Relaxed structures: Im-3m Ta(110) on Fddd Sc2Te3(001)

12 cells of Ta(110) on 2 of Sc2Te3(001), with [1-12] along [100]; the film is strained by +2.4% and +2.4% in the plane and −2.6% along its normal. The learned potential PET-MAD placed the film on the substrate, for up to three pairs of terminations. DFT then relaxed up to 6 Å on each side of the interface, with the rest of the substrate held and the rest of the film rigid, and the same atoms of each slab alone.

The interface (Sc32Ta60Te48), relaxed in r2SCAN+rVV10:
140
Lattice="-4.7678 6.7459 0 -9.5447 -6.7459 0 0 0 48" pbc="T T F"
Te -9.681 -1.777 7.003
Te -2.524 -1.777 7.003
Te -11.783 1.778 7.007
Te -4.627 1.778 7.007
Sc -11.927 -3.367 7.552
Sc -4.771 -3.367 7.552
Sc -10.735 0.004 9.05
Sc -3.579 0.004 9.05
Sc -8.351 -3.371 9.05
Sc -5.963 3.374 9.05
Te -13.184 -1.579 9.258
Te -6.028 -1.579 9.258
Te -8.289 1.582 9.257
Te -1.132 1.582 9.257
Te -7.147 -5.038 11.174
Sc -11.928 -3.37 11.244
Sc -4.771 -3.37 11.244
Te -9.549 -1.707 11.174
Te -4.759 1.708 11.174
Te -7.16 5.039 11.174
Sc -8.351 -3.373 13.28
Te -5.963 -1.687 13.252
Te -8.349 1.687 13.252
Te -1.193 1.687 13.252
Sc -5.962 3.373 13.28
Te -3.575 5.059 13.252
Sc -4.772 -3.373 15.299
Te -9.56 -1.661 15.309
Te -2.404 -1.661 15.309
Sc -7.156 0 15.318
Sc 0 0 15.318
Te -11.909 1.661 15.309
Te -4.752 1.661 15.309
Sc -2.384 3.373 15.299
Sc -8.351 -3.373 17.338
Sc -5.962 3.373 17.338
Te -5.965 -1.685 17.366
Te -8.348 1.685 17.366
Te -1.192 1.685 17.366
Te -3.576 5.061 17.366
Te -7.159 -5.058 19.433
Te -9.542 -1.688 19.433
Te -4.771 1.688 19.433
Te -7.154 5.058 19.433
Sc -7.156 0 19.461
Sc 0 0 19.461
Sc -8.351 -3.373 21.48
Te -5.947 -1.711 21.49
Sc -10.734 0 21.5
Sc -3.578 0 21.5
Te -8.366 1.711 21.49
Te -1.21 1.712 21.49
Sc -5.962 3.373 21.48
Te -3.558 5.034 21.49
Te -9.543 -1.686 23.547
Te -2.387 -1.686 23.547
Sc -7.156 0 23.519
Sc 0 0 23.519
Te -11.925 1.686 23.547
Te -4.769 1.686 23.547
Te -10.719 -5.064 25.632
Te -5.961 -1.695 25.587
Sc -10.737 0.007 25.611
Sc -3.575 -0.008 25.611
Te -8.35 1.694 25.588
Te -3.592 5.062 25.631
Te -9.505 -1.731 27.6
Sc -7.156 -0.002 27.59
Te -4.806 1.73 27.6
Sc -9.54 3.372 27.583
Sc -2.383 3.372 27.591
Te -7.194 -4.984 27.651
Te -7.118 4.982 27.651
Sc -4.767 6.744 27.673
Sc -3.84 -0.186 29.52
Sc -10.474 0.183 29.521
Te -6.25 -1.95 29.739
Te -8.063 1.945 29.739
Te -12.884 -1.55 29.768
Te -1.428 1.544 29.768
Ta -9.542 3.367 31.88
Ta -4.77 6.74 31.875
Ta -8.056 -2.197 31.992
Ta -6.256 2.185 31.993
Ta -7.168 -5.062 32.138
Ta -10.26 -3.893 32.143
Ta -11.103 -1.13 32.081
Ta -5.503 -0.526 32.118
Ta -8.809 0.516 32.117
Ta -3.209 1.118 32.082
Ta -4.052 3.882 32.142
Ta -7.145 5.051 32.138
Ta -6.346 -2.825 34.203
Ta -12.75 -0.545 34.227
Ta -1.564 0.532 34.227
Ta -7.967 2.812 34.203
Ta -8.726 -4.499 34.294
Ta -9.534 -1.687 34.298
Ta -3.963 -1.133 34.282
Ta -7.157 -0.006 34.283
Ta -10.35 1.121 34.282
Ta -4.779 1.675 34.298
Ta -2.384 3.367 34.29
Ta -5.587 4.486 34.294
Ta -10.339 -3.941 36.531
Ta -7.953 -2.255 36.531
Ta -11.133 -1.13 36.531
Ta -5.567 -0.568 36.531
Ta -8.747 0.556 36.531
Ta -3.181 1.118 36.531
Ta -11.927 1.68 36.531
Ta -6.361 2.243 36.531
Ta -9.541 3.367 36.531
Ta -3.975 3.929 36.531
Ta -7.155 5.053 36.531
Ta -4.768 6.74 36.531
Ta -8.748 -4.499 38.844
Ta -6.362 -2.812 38.844
Ta -9.542 -1.688 38.844
Ta -3.976 -1.126 38.844
Ta -12.722 -0.564 38.844
Ta -7.156 -0.002 38.844
Ta -1.589 0.56 38.844
Ta -10.336 1.123 38.844
Ta -4.77 1.685 38.844
Ta -7.95 2.809 38.844
Ta -2.383 3.371 38.844
Ta -5.563 4.496 38.844
Ta -9.544 -6.744 40.983
Ta -7.158 -5.058 40.983
Ta -10.338 -3.933 40.983
Ta -4.772 -3.371 40.983
Ta -7.952 -2.247 40.983
Ta -2.386 -1.685 40.983
Ta -11.132 -1.123 40.983
Ta -5.566 -0.561 40.983
Ta -8.746 0.564 40.983
Ta -3.18 1.126 40.983
Ta -6.36 2.25 40.983
Ta -3.974 3.937 40.983

The strained slab of Im-3m Ta(110) alone (Ta60), relaxed in r2SCAN+rVV10:
60
Lattice="-4.7678 6.7459 0 -9.5447 -6.7459 0 0 0 22.4" pbc="T T F"
Ta -10.343 -3.952 6.772
Ta -7.957 -2.265 6.772
Ta -11.136 -1.14 6.771
Ta -5.57 -0.578 6.771
Ta -8.751 0.546 6.771
Ta -3.185 1.107 6.771
Ta -11.931 1.669 6.771
Ta -6.365 2.232 6.772
Ta -9.545 3.356 6.772
Ta -3.978 3.919 6.772
Ta -7.158 5.043 6.771
Ta -4.772 6.729 6.771
Ta -8.753 -4.514 8.93
Ta -6.367 -2.827 8.93
Ta -9.547 -1.703 8.93
Ta -3.981 -1.141 8.93
Ta -12.727 -0.579 8.93
Ta -7.161 -0.017 8.93
Ta -1.595 0.545 8.93
Ta -10.341 1.108 8.93
Ta -4.775 1.67 8.93
Ta -7.955 2.794 8.93
Ta -2.389 3.356 8.93
Ta -5.569 4.481 8.93
Ta -10.343 -3.952 11.2
Ta -7.957 -2.266 11.2
Ta -11.137 -1.142 11.2
Ta -5.571 -0.579 11.2
Ta -8.751 0.545 11.2
Ta -3.185 1.107 11.2
Ta -11.931 1.669 11.2
Ta -6.365 2.231 11.2
Ta -9.545 3.356 11.2
Ta -3.979 3.918 11.2
Ta -7.159 5.042 11.2
Ta -4.772 6.729 11.2
Ta -8.752 -4.51 13.513
Ta -6.366 -2.824 13.513
Ta -9.546 -1.699 13.513
Ta -3.98 -1.137 13.513
Ta -12.726 -0.575 13.513
Ta -7.16 -0.013 13.513
Ta -1.593 0.549 13.513
Ta -10.34 1.112 13.513
Ta -4.774 1.674 13.513
Ta -7.954 2.798 13.513
Ta -2.387 3.36 13.513
Ta -5.567 4.484 13.513
Ta -10.342 -3.945 15.652
Ta -7.956 -2.258 15.652
Ta -11.136 -1.134 15.652
Ta -5.57 -0.572 15.652
Ta -8.75 0.553 15.652
Ta -3.184 1.115 15.652
Ta -11.93 1.677 15.652
Ta -6.364 2.239 15.652
Ta -9.544 3.363 15.652
Ta -3.978 3.925 15.652
Ta -7.158 5.05 15.652
Ta -4.771 6.736 15.652
